Relaxed structures: Fd-3m ZrW2(110) on Im-3m Mo(110)

1 cell of ZrW2(110) on 6 of Mo(110), with [1-10] along [1-1-1]; the film is strained by +1.4% and +1.4% in the plane and −0.9% along its normal. The learned potential PET-MAD placed the film on the substrate, for up to three pairs of terminations. DFT then relaxed up to 6 Å on each side of the interface, with the rest of the substrate held and the rest of the film rigid, and the same atoms of each slab alone.

The interface (36 Mo, 20 W and 10 Zr atoms), relaxed in r2SCAN+rVV10:
66
Lattice="-5.4539 0 0 0 -7.713 0 0 0 38.4" pbc="T T F"
Mo -4.546 -6.425 6.745
Mo -1.819 -6.425 6.745
Mo -2.728 -3.854 6.745
Mo -0.001 -3.854 6.745
Mo -3.637 -1.283 6.745
Mo -0.91 -1.283 6.745
Mo -3.636 -5.142 8.865
Mo -0.909 -5.142 8.865
Mo -4.545 -2.571 8.865
Mo -1.818 -2.571 8.865
Mo -2.727 0 8.865
Mo 0 0 8.865
Mo -4.545 -6.428 11.091
Mo -1.818 -6.428 11.091
Mo -2.727 -3.857 11.091
Mo 0 -3.857 11.091
Mo -3.636 -1.286 11.091
Mo -0.909 -1.286 11.091
Mo -2.735 -7.709 13.304
Mo -0.01 -7.708 13.326
Mo -3.627 -5.147 13.326
Mo -0.901 -5.148 13.304
Mo -4.546 -2.572 13.308
Mo -1.818 -2.571 13.322
Mo -5.436 -3.872 15.536
Mo -2.725 -3.871 15.517
Mo -3.655 -1.272 15.536
Mo -0.912 -1.271 15.517
Mo -4.545 -6.428 15.555
Mo -1.819 -6.428 15.582
Mo -1.819 -2.572 17.646
Mo -2.734 -7.697 17.72
Mo -0.904 -5.16 17.72
Mo -4.546 -2.572 17.679
Mo -3.632 -5.078 17.854
Mo -0.006 -0.066 17.854
W -4.546 -6.429 19.923
W -1.819 -6.429 19.936
Zr -0.433 -3.573 20.034
Zr -3.206 -1.573 20.035
W -3.189 -4.492 21.175
W -0.45 -0.654 21.175
W -4.547 -2.573 22.55
W -1.82 -2.573 22.549
Zr -3.181 -7.375 22.562
Zr -0.459 -5.484 22.562
W -3.186 -4.511 23.874
W -0.454 -0.635 23.874
W -4.548 -6.429 25.207
W -1.819 -6.429 25.207
Zr -0.457 -3.536 25.207
Zr -3.183 -1.61 25.207
W -3.183 -4.502 26.539
W -0.457 -0.645 26.539
Zr -3.184 -7.392 27.909
Zr -0.457 -5.471 27.909
W -4.545 -2.574 27.866
W -1.818 -2.574 27.867
W -3.18 -4.487 29.217
W -0.453 -0.66 29.217
Zr -0.454 -3.542 30.481
Zr -3.177 -1.609 30.481
W -4.545 -6.433 30.605
W -1.819 -6.433 30.603
W -3.178 -4.44 31.657
W -0.452 -0.704 31.66

The strained slab of Fd-3m ZrW2(110) alone (20 W and 10 Zr atoms), relaxed in r2SCAN+rVV10:
30
Lattice="-5.4539 0 0 0 -7.713 0 0 0 25.6" pbc="T T F"
W -4.55 -6.43 6.986
W -1.823 -6.43 6.986
Zr -0.46 -3.589 6.992
Zr -3.187 -1.558 6.992
W -3.187 -4.532 8.156
W -0.46 -0.615 8.156
Zr -3.187 -7.372 9.494
Zr -0.46 -5.488 9.493
W -4.55 -2.574 9.483
W -1.824 -2.574 9.483
W -3.187 -4.498 10.84
W -0.46 -0.649 10.839
W -4.551 -6.43 12.153
W -1.823 -6.43 12.152
Zr -0.46 -3.536 12.153
Zr -3.187 -1.611 12.153
W -3.187 -4.502 13.484
W -0.46 -0.646 13.485
W -4.548 -2.575 14.812
W -1.822 -2.575 14.812
Zr -3.187 -7.393 14.855
Zr -0.46 -5.471 14.854
W -3.184 -4.488 16.162
W -0.456 -0.661 16.162
Zr -0.457 -3.543 17.427
Zr -3.181 -1.61 17.426
W -1.822 -6.433 17.548
W -4.548 -6.434 17.551
W -3.181 -4.441 18.602
W -0.456 -0.705 18.605

The interface (36 Mo, 20 W and 10 Zr atoms), relaxed in r2SCAN+rVV10:
66
Lattice="-5.4539 0 0 0 -7.713 0 0 0 38.4" pbc="T T F"
Mo -4.546 -6.425 7.052
Mo -1.819 -6.425 7.052
Mo -2.728 -3.854 7.052
Mo -0.001 -3.854 7.052
Mo -3.637 -1.283 7.052
Mo -0.91 -1.283 7.052
Mo -3.636 -5.142 9.172
Mo -0.909 -5.142 9.172
Mo -4.545 -2.571 9.172
Mo -1.818 -2.571 9.172
Mo -2.727 0 9.172
Mo 0 0 9.172
Mo -4.545 -6.428 11.398
Mo -1.818 -6.428 11.398
Mo -2.727 -3.857 11.398
Mo 0 -3.857 11.398
Mo -3.636 -1.286 11.398
Mo -0.909 -1.286 11.398
Mo -3.638 -5.143 13.633
Mo -0.913 -5.141 13.62
Mo -4.544 -2.57 13.633
Mo -1.819 -2.573 13.618
Mo -2.722 0 13.62
Mo 0.001 -0.003 13.633
Mo -4.545 -6.429 15.827
Mo -2.718 -3.865 15.837
Mo -0.001 -3.858 15.848
Mo -3.632 -1.283 15.848
Mo -0.919 -1.28 15.837
Mo -1.817 -6.427 15.875
Mo -4.544 -2.572 18.047
Mo -1.817 -2.572 18.014
Mo -5.404 -7.664 18.055
Mo -2.758 -7.678 18.095
Mo -3.685 -5.194 18.055
Mo -0.877 -5.179 18.095
W -2.763 -3.937 19.985
W -0.872 -1.209 19.985
W -1.817 -6.429 20.5
W -4.544 -6.429 20.629
Zr -0.161 -3.764 20.788
Zr -3.473 -1.381 20.788
W -3.186 -4.588 22.31
W -0.448 -0.558 22.309
Zr -3.177 -7.386 23.532
Zr -0.457 -5.473 23.532
W -1.817 -2.573 23.534
W -4.544 -2.573 23.557
W -3.18 -4.501 24.899
W -0.453 -0.645 24.899
W -4.544 -6.429 26.231
W -1.816 -6.429 26.231
Zr -0.453 -3.535 26.231
Zr -3.18 -1.61 26.231
W -3.178 -4.498 27.548
W -0.451 -0.649 27.548
Zr -3.178 -7.369 28.897
Zr -0.452 -5.495 28.898
W -4.54 -2.574 28.927
W -1.815 -2.575 28.927
W -3.176 -4.5 30.29
W -0.445 -0.65 30.284
W -4.543 -6.427 31.389
W -1.807 -6.427 31.39
Zr -0.451 -3.593 31.363
Zr -3.176 -1.556 31.36

The strained slab of Fd-3m ZrW2(110) alone (20 W and 10 Zr atoms), relaxed in r2SCAN+rVV10:
30
Lattice="-5.4539 0 0 0 -7.713 0 0 0 25.6" pbc="T T F"
W -3.177 -4.469 6.996
W -0.449 -0.682 6.995
W -4.54 -6.432 8.076
W -1.813 -6.432 8.077
Zr -0.449 -3.534 8.181
Zr -3.176 -1.618 8.181
W -3.176 -4.498 9.444
W -0.449 -0.653 9.444
Zr -3.177 -7.391 10.77
Zr -0.45 -5.473 10.77
W -4.54 -2.576 10.812
W -1.813 -2.576 10.812
W -3.176 -4.504 12.115
W -0.449 -0.647 12.115
W -4.54 -6.432 13.447
W -1.812 -6.432 13.447
Zr -0.45 -3.538 13.447
Zr -3.176 -1.613 13.447
W -3.175 -4.501 14.764
W -0.447 -0.651 14.764
Zr -3.174 -7.372 16.113
Zr -0.449 -5.498 16.113
W -4.536 -2.576 16.143
W -1.811 -2.578 16.142
W -3.172 -4.503 17.506
W -0.442 -0.652 17.5
W -4.54 -6.43 18.605
W -1.803 -6.429 18.606
Zr -0.448 -3.595 18.579
Zr -3.172 -1.558 18.576

The interface (36 Mo, 20 W and 10 Zr atoms), relaxed in r2SCAN+rVV10:
66
Lattice="-5.4539 0 0 0 -7.713 0 0 0 38.4" pbc="T T F"
Mo -4.546 -6.425 6.582
Mo -1.819 -6.425 6.582
Mo -2.728 -3.854 6.582
Mo -0.001 -3.854 6.582
Mo -3.637 -1.283 6.582
Mo -0.91 -1.283 6.582
Mo -3.636 -5.142 8.703
Mo -0.909 -5.142 8.703
Mo -4.545 -2.571 8.703
Mo -1.818 -2.571 8.703
Mo -2.727 0 8.703
Mo 0 0 8.703
Mo -4.545 -6.428 10.928
Mo -1.818 -6.428 10.928
Mo -2.727 -3.857 10.928
Mo 0 -3.857 10.928
Mo -3.636 -1.286 10.928
Mo -0.909 -1.286 10.928
Mo 0 -7.711 13.15
Mo -3.636 -5.144 13.151
Mo -0.9 -5.149 13.153
Mo -4.545 -2.56 13.152
Mo -1.82 -2.57 13.154
Mo -2.732 -0.001 13.154
Mo -5.444 -3.842 15.335
Mo -4.519 -6.44 15.432
Mo -1.841 -6.45 15.365
Mo -2.725 -3.851 15.354
Mo -3.622 -1.254 15.38
Mo -0.915 -1.263 15.389
Mo -0.974 -5.235 17.424
Mo -4.479 -2.479 17.496
Mo -5.436 -7.648 17.645
Mo -3.582 -5.103 17.618
Mo -1.802 -2.442 17.552
Mo -2.737 -0.004 17.925
W -0.228 -3.908 19.242
W -4.419 -6.166 20.049
W -1.727 -6.174 20.051
Zr -2.989 -3.223 20.232
Zr -0.315 -1.228 20.196
W -3.034 -0.322 21.395
W -0.319 -4.241 21.649
Zr -0.322 -7.095 22.797
Zr -3.04 -5.205 22.813
W -4.392 -2.23 22.823
W -1.678 -2.237 22.829
W -3.039 -0.33 24.15
W -0.318 -4.191 24.187
W -4.403 -6.128 25.494
W -1.677 -6.128 25.494
Zr -3.04 -3.234 25.494
Zr -0.313 -1.308 25.494
W -0.311 -4.19 26.791
W -3.039 -0.335 26.817
Zr -0.312 -7.098 28.194
Zr -3.038 -5.199 28.162
W -4.388 -2.248 28.158
W -1.685 -2.249 28.16
W -0.309 -4.195 29.416
W -3.034 -0.356 29.598
Zr -3.035 -3.342 30.688
Zr -0.31 -1.412 30.692
W -4.378 -6.151 30.765
W -1.697 -6.154 30.769
W -0.316 -4.263 31.854

The strained slab of Fd-3m ZrW2(110) alone (20 W and 10 Zr atoms), relaxed in r2SCAN+rVV10:
30
Lattice="-5.4539 0 0 0 -7.713 0 0 0 25.92" pbc="T T F"
W -0.348 -4.262 6.551
W -4.423 -6.155 7.67
W -1.726 -6.156 7.669
Zr -3.075 -3.35 7.743
Zr -0.347 -1.376 7.719
W -3.075 -0.293 8.921
W -0.348 -4.226 9.02
Zr -0.348 -7.093 10.283
Zr -3.075 -5.184 10.311
W -4.434 -2.266 10.301
W -1.716 -2.266 10.301
W -3.075 -0.337 11.626
W -0.348 -4.2 11.65
W -4.438 -6.125 12.962
W -1.712 -6.125 12.963
Zr -3.075 -3.231 12.963
Zr -0.348 -1.306 12.963
W -0.346 -4.188 14.26
W -3.073 -0.333 14.286
Zr -3.072 -5.196 15.63
W -4.423 -2.246 15.627
W -1.72 -2.246 15.629
Zr -0.347 -7.095 15.663
W -0.344 -4.193 16.885
W -3.069 -0.354 17.067
W -1.732 -6.151 18.238
W -4.412 -6.148 18.233
Zr -3.069 -3.34 18.157
Zr -0.345 -1.409 18.161
W -0.35 -4.26 19.323
